Relaxed crystal structures

CsNaB10O14(OH)4 (Pc), relaxed in r2SCAN:
{"group": "Pc", "cell": {"a": 7.638, "b": 9.019, "c": 11.92, "beta": 115.92}, "sites": [["Cs", "2a", -0.0049, 0.1764, -0.0009], ["Na", "2a", 0.4609, 0.4148, 0.0014], ["H", "2a", 0.3516, 0.2171, 0.6107], ["H", "2a", 0.4127, 0.3835, 0.2939], ["H", "2a", 0.601, 0.3877, 0.7099], ["H", "2a", 0.6682, 0.2182, 0.3954], ["B", "2a", 0.0086, 0.3935, 0.4988], ["B", "2a", 0.0485, 0.2661, 0.3291], ["B", "2a", 0.2019, 0.4612, 0.7184], ["B", "2a", 0.2504, 0.0455, 0.3286], ["B", "2a", 0.4173, 0.1521, 0.7838], ["B", "2a", 0.5027, 0.0873, 0.0017], ["B", "2a", 0.5941, 0.1481, 0.2216], ["B", "2a", 0.7597, 0.0475, 0.6722], ["B", "2a", 0.8096, 0.4574, 0.2796], ["B", "2a", 0.9635, 0.2681, 0.6688], ["O", "2a", 0.1141, 0.3506, 0.7576], ["O", "2a", 0.1172, 0.2952, 0.4516], ["O", "2a", 0.1183, 0.1575, 0.2785], ["O", "2a", 0.149, 0.4887, 0.5967], ["O", "2a", 0.2922, 0.0324, 0.7425], ["O", "2a", 0.3301, 0.008, 0.4497], ["O", "2a", 0.3429, 0.4619, 0.3143], ["O", "2a", 0.4424, 0.2382, 0.6969], ["O", "2a", 0.4905, 0.1817, 0.0992], ["O", "2a", 0.5137, 0.1867, 0.9065], ["O", "2a", 0.5728, 0.2349, 0.3093], ["O", "2a", 0.6633, 0.4674, 0.685], ["O", "2a", 0.6757, 0.0082, 0.5514], ["O", "2a", 0.7215, 0.0293, 0.2604], ["O", "2a", 0.8698, 0.4887, 0.4014], ["O", "2a", 0.8919, 0.1604, 0.7194], ["O", "2a", 0.9007, 0.2941, 0.5464], ["O", "2a", 0.8946, 0.3453, 0.2404]]}

SrSi2B2O8 (Pnma), relaxed in r2SCAN:
{"group": "Pnma", "cell": {"a": 8.154, "b": 7.93, "c": 8.94}, "sites": [["Sr", "4c", 0.1127, 0.25, 0.0786], ["Si", "8d", 0.0611, 0.059, 0.6914], ["B", "8d", 0.235, 0.0819, 0.4158], ["O", "4c", 0.3048, 0.25, 0.4124], ["O", "4c", 0.4924, 0.25, 0.8268], ["O", "8d", 0.0895, 0.0726, 0.3213], ["O", "8d", 0.1344, 0.0359, 0.8594], ["O", "8d", 0.2007, 0.0176, 0.568]]}

NaLiB2N2H10 (P-1), relaxed in r2SCAN:
{"group": "P-1", "cell": {"a": 5.056, "b": 7.147, "c": 8.777, "alpha": 102.55, "beta": 101.36, "gamma": 109.6}, "sites": [["Na", "2i", 0.1476, 0.268, 0.4813], ["Li", "2i", 0.4907, 0.061, 0.8697], ["B", "2i", -0.0366, 0.8717, 0.2478], ["B", "2i", 0.3551, 0.6894, 0.6967], ["N", "2i", 0.1078, 0.7573, 0.1429], ["N", "2i", 0.4883, 0.2214, 0.1163], ["H", "2i", 0.0452, 0.9756, 0.7941], ["H", "2i", -0.0232, 0.6825, 0.0262], ["H", "2i", 0.0974, 0.5725, 0.6704], ["H", "2i", 0.1159, 0.9365, 0.3904], ["H", "2i", 0.1325, 0.6419, 0.1868], ["H", "2i", 0.2677, 0.1704, 0.0979], ["H", "2i", 0.2911, 0.2366, 0.7577], ["H", "2i", 0.3625, 0.8316, 0.6373], ["H", "2i", 0.4738, 0.5898, 0.6231], ["H", "2i", 0.5394, 0.341, 0.0678]]}

MgB2O4 (C2/c), relaxed in r2SCAN:
{"group": "C2/c", "cell": {"a": 9.274, "b": 5.597, "c": 4.439, "beta": 108.08}, "sites": [["Mg", "4e", 0, 0.1691, 0.25], ["B", "8f", 0.188, 0.392, 0.879], ["O", "8f", 0.1394, 0.4131, 0.538], ["O", "8f", 0.143, 0.151, 0.9774]]}

K2Zr(BO3)2 (R-3m), relaxed in r2SCAN:
{"group": "R-3m", "cell": {"a": 5.297, "c": 17.456}, "sites": [["K", "6c", 0, 0, 0.21], ["Zr", "3a", 0, 0, 0], ["B", "6c", 0, 0, 0.404], ["O", "18h", 0.15, 0.85, 0.5955]]}

B6P (R-3m), relaxed in r2SCAN:
{"group": "R-3m", "cell": {"a": 5.98, "c": 11.829}, "sites": [["P", "6c", 0, 0, 0.4051], ["B", "18h", 0.1046, 0.8954, 0.8826], ["B", "18h", 0.1555, 0.8445, 0.0284]]}
